Relaxed point defects in MgZnSi2As4 (I-4)

Each is one defect in a periodic cell, named by the atoms that it adds and removes. Nearby atoms may have rearranged, and its site needn't be the most stable one. Unless it was free, the lattice is the bulk crystal's, which may come from another functional.

Ru in place of one Si atom (As24Mg6RuSi11Zn6, charge -2), loosely relaxed in r2SCAN:
48
Lattice="2.8709 -8.6127 -5.4465 2.8709 8.6127 -5.4465 8.6127 -2.8709 5.4465" pbc="T T T"
Mg 5.729 0.014 -10.867
Zn 5.881 -2.919 -8.213
Zn 5.711 2.861 -8.082
As 4.384 -4.409 -6.867
As 7.183 -1.312 -6.834
As 4.337 1.247 -6.791
Si 5.686 -5.831 -5.479
Mg 8.663 -2.963 -5.53
Si 5.773 -0.038 -5.405
Mg 2.938 2.897 -5.387
Mg 8.534 2.863 -5.368
Si 5.737 5.763 -5.399
As 7.012 -4.386 -4.118
As 4.409 -1.434 -4.06
As 10.182 -1.424 -4.077
As 4.398 -7.13 -3.986
As 12.843 -4.374 -3.999
As 6.932 1.432 -3.993
As 4.588 4.27 -4.007
Zn 8.599 -5.747 -2.771
Si 5.723 -2.911 -2.766
Zn 8.556 0.001 -2.804
Si 5.757 -8.6 -2.71
Si 11.5 -2.887 -2.729
Zn 2.733 -0.133 -2.718
Si 11.435 2.841 -2.704
Ru 5.756 2.856 -2.479
As 4.081 1.472 -1.527
As 7.413 4.258 -1.515
As 10.085 -9.809 -1.376
As 7.216 -7.271 -1.369
As 9.988 -4.174 -1.42
As 4.255 -4.145 -1.37
As 1.393 -1.625 -1.359
As 7.208 -1.602 -1.444
As 9.989 1.506 -1.389
Mg 5.728 0.077 -0.14
Si 8.606 -8.594 0.005
Mg 11.457 -5.768 -0.024
Si 8.596 -2.869 -0.033
Si 8.678 2.938 -0.031
As 7.323 1.515 1.317
As 9.899 -7.227 1.43
As 7.31 -4.245 1.401
As 9.897 -1.476 1.379
As 4.216 -1.396 1.376
Zn 5.857 -2.719 2.743
Si 8.638 0.071 2.677

Ru in place of one Si atom (As24Mg6RuSi11Zn6), loosely relaxed in r2SCAN:
48
Lattice="2.8709 -8.6127 -5.4465 2.8709 8.6127 -5.4465 8.6127 -2.8709 5.4465" pbc="T T T"
Mg 5.745 -0.001 -10.889
Zn 5.732 -2.883 -8.173
Zn 5.719 2.866 -8.143
As 7.154 -1.327 -6.868
As 4.355 -4.45 -6.834
As 4.34 1.274 -6.831
Mg 8.607 -2.914 -5.475
Si 5.757 -0.037 -5.474
Si 5.723 -5.749 -5.415
Mg 2.867 -2.876 -5.44
Si 11.477 0.001 -5.442
Mg 2.88 2.865 -5.429
Mg 8.593 2.881 -5.431
As 4.452 -1.398 -4.055
As 10.185 -1.428 -4.077
As 7.031 1.349 -4.051
As 4.478 4.374 -4.059
As 4.423 -7.135 -4.027
As 7.038 -4.353 -4.04
As 12.789 -4.355 -4.049
Ru 5.737 2.855 -2.755
Si 5.742 -8.611 -2.728
Zn 8.606 -5.746 -2.715
Si 5.75 -2.87 -2.725
Si 11.479 -2.886 -2.721
Zn 2.884 0 -2.734
Zn 8.647 -0.025 -2.742
As 10.004 -9.906 -1.381
As 7.214 -7.314 -1.382
As 4.259 -4.156 -1.402
As 10.001 -4.173 -1.387
As 1.474 -1.553 -1.418
As 7.236 -1.575 -1.4
As 4.251 1.602 -1.403
As 10.011 1.57 -1.399
As 7.233 4.123 -1.436
Si 8.616 -2.868 0.004
Si 2.874 -2.838 -0.032
Mg 5.767 0.021 -0.029
Si 8.627 2.86 0.017
As 9.902 -7.223 1.408
As 7.31 -4.254 1.397
As 9.907 -1.471 1.407
As 4.178 -1.448 1.378
As 7.319 1.481 1.409
Si 8.605 -5.736 2.715
Zn 5.741 -2.841 2.715
Si 8.611 -0.003 2.73

Ru in place of one Si atom (As24Mg6RuSi11Zn6, charge +2), loosely relaxed in r2SCAN:
48
Lattice="2.8709 -8.6127 -5.4465 2.8709 8.6127 -5.4465 8.6127 -2.8709 5.4465" pbc="T T T"
Zn 5.661 -2.865 -8.184
Zn 5.712 2.86 -8.148
As 4.349 -4.446 -6.864
As 7.138 -1.328 -6.913
As 4.327 1.289 -6.816
Mg 8.601 -2.915 -5.543
Si 5.72 -0.086 -5.493
Mg 2.877 -8.597 -5.447
Si 5.692 -5.714 -5.405
Si 11.462 0.01 -5.434
Mg 2.886 2.862 -5.364
Mg 8.587 2.875 -5.379
As 7.071 -4.355 -4.071
As 12.778 -4.318 -4.058
As 10.174 -1.454 -4.103
As 4.412 -7.119 -4.033
As 4.452 -1.44 -4.044
As 6.965 1.286 -4.007
As 4.551 4.426 -4.018
Zn 2.881 -0.067 -2.754
Ru 5.741 2.849 -2.758
Si 5.728 -8.577 -2.733
Zn 8.58 -5.756 -2.702
Si 5.784 -2.904 -2.726
Si 11.454 -2.885 -2.699
Zn 8.719 -0.05 -2.709
As 7.287 4.07 -1.506
As 10.004 -9.878 -1.361
As 7.187 -7.306 -1.359
As 4.27 -4.176 -1.406
As 9.99 -4.192 -1.381
As 1.48 -1.554 -1.391
As 7.253 -1.585 -1.413
As 10.035 1.568 -1.387
As 4.212 1.66 -1.438
Mg 5.789 0.032 -0.081
Mg 11.459 -5.771 0.009
Si 8.624 -2.878 0.019
Si 2.931 -2.808 -0.048
Si 8.642 2.847 0.038
As 9.89 -7.231 1.422
As 7.313 -4.256 1.421
As 9.906 -1.484 1.435
As 4.189 -1.402 1.371
As 7.302 1.488 1.401
Si 8.628 -5.735 2.733
Zn 5.786 -2.748 2.675
Si 8.593 -0.003 2.73

Ru in place of one Si atom (As24Mg6RuSi11Zn6, charge -4, atomic moments summing to 1.3 μB), loosely relaxed in r2SCAN:
48
Lattice="2.8709 -8.6127 -5.4465 2.8709 8.6127 -5.4465 8.6127 -2.8709 5.4465" pbc="T T T"
Zn 5.893 -2.924 -8.246
Zn 5.686 2.868 -8.026
As 4.363 -4.375 -6.851
As 7.209 -1.355 -6.845
As 4.35 1.225 -6.743
Mg 8.684 -3.018 -5.555
Si 5.632 -5.839 -5.463
Mg 2.876 -8.584 -5.418
Si 5.861 -0.033 -5.388
Mg 8.534 2.83 -5.375
Mg 2.955 2.93 -5.403
Si 5.665 5.755 -5.38
As 6.996 -4.39 -4.134
As 4.425 -1.413 -4.061
As 10.197 -1.447 -4.078
As 12.873 -4.364 -3.99
As 6.953 1.441 -3.96
As 4.579 4.247 -3.983
As 4.369 -7.121 -3.921
Zn 8.559 -0.014 -2.853
Zn 8.6 -5.751 -2.795
Si 5.712 -2.92 -2.764
Zn 2.728 -0.099 -2.752
Si 5.766 -8.634 -2.722
Si 11.529 -2.885 -2.731
Si 11.418 2.836 -2.696
Ru 5.739 2.828 -2.412
As 7.203 -1.591 -1.456
As 3.997 1.499 -1.474
As 7.435 4.231 -1.472
As 10.091 -9.825 -1.396
As 7.232 -7.289 -1.382
As 9.983 -4.157 -1.435
As 1.391 -1.595 -1.393
As 9.972 1.482 -1.399
As 4.241 -4.126 -1.337
Mg 5.728 0.163 -0.215
Si 8.622 -8.616 0
Mg 11.441 -5.739 -0.011
Si 8.586 -2.856 -0.043
Si 8.708 2.958 -0.033
As 9.899 -1.457 1.347
As 4.238 -1.397 1.328
As 7.34 1.522 1.3
As 9.901 -7.232 1.445
As 7.312 -4.254 1.386
Zn 5.824 -2.757 2.737
Si 8.644 0.09 2.681

Ru in place of one Si atom (As24Mg6RuSi11Zn6, charge -3, atomic moments summing to 2 μB), relaxed in r2SCAN:
48
Lattice="2.8709 -8.6127 -5.4465 2.8709 8.6127 -5.4465 8.6127 -2.8709 5.4465" pbc="T T T"
Mg 5.742 -0.001 -10.865
Zn 5.825 -2.935 -8.245
Si 8.625 -0.034 -8.163
Zn 5.694 2.865 -8.074
As 7.19 -1.395 -6.869
As 4.369 -4.429 -6.83
As 4.36 1.227 -6.775
Si 5.855 -0.062 -5.454
Mg 2.9 2.908 -5.474
Si 5.66 5.79 -5.463
Si 5.688 -5.832 -5.429
Mg 8.671 -2.948 -5.449
Mg 8.563 2.851 -5.428
As 6.999 -4.371 -4.071
As 4.452 -1.388 -4.064
As 7.053 1.344 -4.076
As 4.467 4.343 -4.129
As 12.835 -4.368 -3.986
As 10.215 -1.412 -4.038
As 4.384 -7.142 -3.949
Zn 8.609 -5.749 -2.761
Zn 8.599 -0.007 -2.797
Si 5.723 -2.885 -2.737
Si 11.517 -2.886 -2.718
Zn 2.867 0.037 -2.724
Ru 5.745 2.853 -2.725
Si 11.44 2.875 -2.718
Zn 8.59 5.749 -2.654
As 1.442 -1.52 -1.461
As 10.041 -9.883 -1.39
As 7.237 -7.313 -1.39
As 9.987 -4.159 -1.4
As 4.238 -4.125 -1.367
As 7.213 -1.568 -1.413
As 4.189 1.576 -1.394
As 9.972 1.557 -1.411
As 7.269 4.156 -1.387
Mg 5.715 0.069 -0.064
Si 8.627 -8.616 0.008
Mg 11.478 -5.737 0.001
Si 8.59 -2.852 -0.006
Si 8.656 2.941 0.003
As 9.909 -7.216 1.428
As 7.288 -4.245 1.389
As 4.191 -1.465 1.371
As 9.908 -1.442 1.366
As 7.34 1.497 1.365
Si 8.63 0.038 2.716

Ru in place of one Si atom (As24Mg6RuSi11Zn6, charge -1, atomic moments summing to 0.7 μB), loosely relaxed in r2SCAN:
48
Lattice="2.8709 -8.6127 -5.4465 2.8709 8.6127 -5.4465 8.6127 -2.8709 5.4465" pbc="T T T"
Mg 5.737 0.011 -10.885
Zn 5.804 -2.899 -8.194
Zn 5.711 2.876 -8.113
As 4.365 -4.43 -6.856
As 7.168 -1.319 -6.854
As 4.336 1.266 -6.818
Si 5.697 -5.795 -5.455
Mg 8.639 -2.935 -5.504
Si 5.762 -0.036 -5.451
Mg 2.906 2.883 -5.412
Mg 8.562 2.874 -5.401
As 7.023 -4.372 -4.093
As 4.433 -1.42 -4.069
As 10.183 -1.42 -4.08
As 4.523 4.335 -4.051
As 4.4 -7.126 -4.005
As 12.821 -4.359 -4.024
As 6.985 1.383 -4.036
Si 5.737 -2.894 -2.755
Zn 8.601 -0.011 -2.774
Si 5.744 -8.599 -2.723
Zn 8.6 -5.741 -2.749
Si 11.488 -2.883 -2.73
Zn 2.81 -0.065 -2.745
Si 11.455 2.862 -2.719
Ru 5.744 2.862 -2.637
As 4.15 1.528 -1.468
As 7.333 4.203 -1.472
As 10.043 -9.853 -1.386
As 7.213 -7.287 -1.382
As 9.992 -4.168 -1.408
As 4.257 -4.145 -1.387
As 1.437 -1.582 -1.399
As 7.216 -1.588 -1.427
As 9.998 1.542 -1.397
Mg 5.742 0.052 -0.09
Si 8.605 -8.599 -0.002
Mg 11.463 -5.757 -0.018
Si 8.599 -2.868 -0.02
Si 2.87 -2.835 -0.001
Si 8.655 2.908 -0.01
As 9.896 -7.22 1.414
As 7.308 -4.248 1.398
As 9.894 -1.47 1.383
As 4.195 -1.418 1.377
As 7.317 1.505 1.353
Zn 5.796 -2.777 2.731
Si 8.619 0.04 2.694

Ru in place of one Si atom (As24Mg6RuSi11Zn6, charge +1, atomic moments summing to 0.7 μB), loosely relaxed in r2SCAN:
48
Lattice="2.8709 -8.6127 -5.4465 2.8709 8.6127 -5.4465 8.6127 -2.8709 5.4465" pbc="T T T"
Zn 5.691 -2.871 -8.164
Zn 5.713 2.865 -8.147
As 7.148 -1.323 -6.887
As 4.344 -4.448 -6.846
As 4.336 1.279 -6.824
Mg 8.603 -2.915 -5.507
Si 5.735 -0.063 -5.479
Mg 2.876 -8.605 -5.446
Si 5.704 -5.727 -5.408
Si 11.472 0.007 -5.44
Mg 2.885 2.862 -5.4
Mg 8.591 2.881 -5.402
As 7.056 -4.356 -4.053
As 12.784 -4.337 -4.055
As 10.185 -1.443 -4.094
As 4.416 -7.128 -4.029
As 4.454 -1.426 -4.048
As 7.003 1.316 -4.027
As 4.508 4.405 -4.04
Zn 2.886 -0.035 -2.756
Ru 5.736 2.852 -2.76
Si 5.736 -8.593 -2.731
Zn 8.593 -5.755 -2.706
Si 5.767 -2.889 -2.723
Si 11.469 -2.886 -2.709
Zn 8.69 -0.044 -2.721
As 7.258 4.097 -1.469
As 10.003 -9.895 -1.373
As 7.198 -7.309 -1.367
As 4.264 -4.169 -1.402
As 9.996 -4.183 -1.387
As 7.242 -1.579 -1.405
As 1.48 -1.55 -1.407
As 4.231 1.633 -1.417
As 10.028 1.569 -1.396
Mg 5.777 0.026 -0.053
Mg 11.466 -5.758 0.009
Si 8.622 -2.872 0.007
Si 2.904 -2.821 -0.041
Si 8.638 2.849 0.025
As 9.895 -7.226 1.415
As 7.314 -4.252 1.407
As 9.907 -1.475 1.418
As 4.184 -1.424 1.375
As 7.308 1.485 1.404
Si 8.618 -5.732 2.722
Zn 5.761 -2.796 2.69
Si 8.599 -0.004 2.727
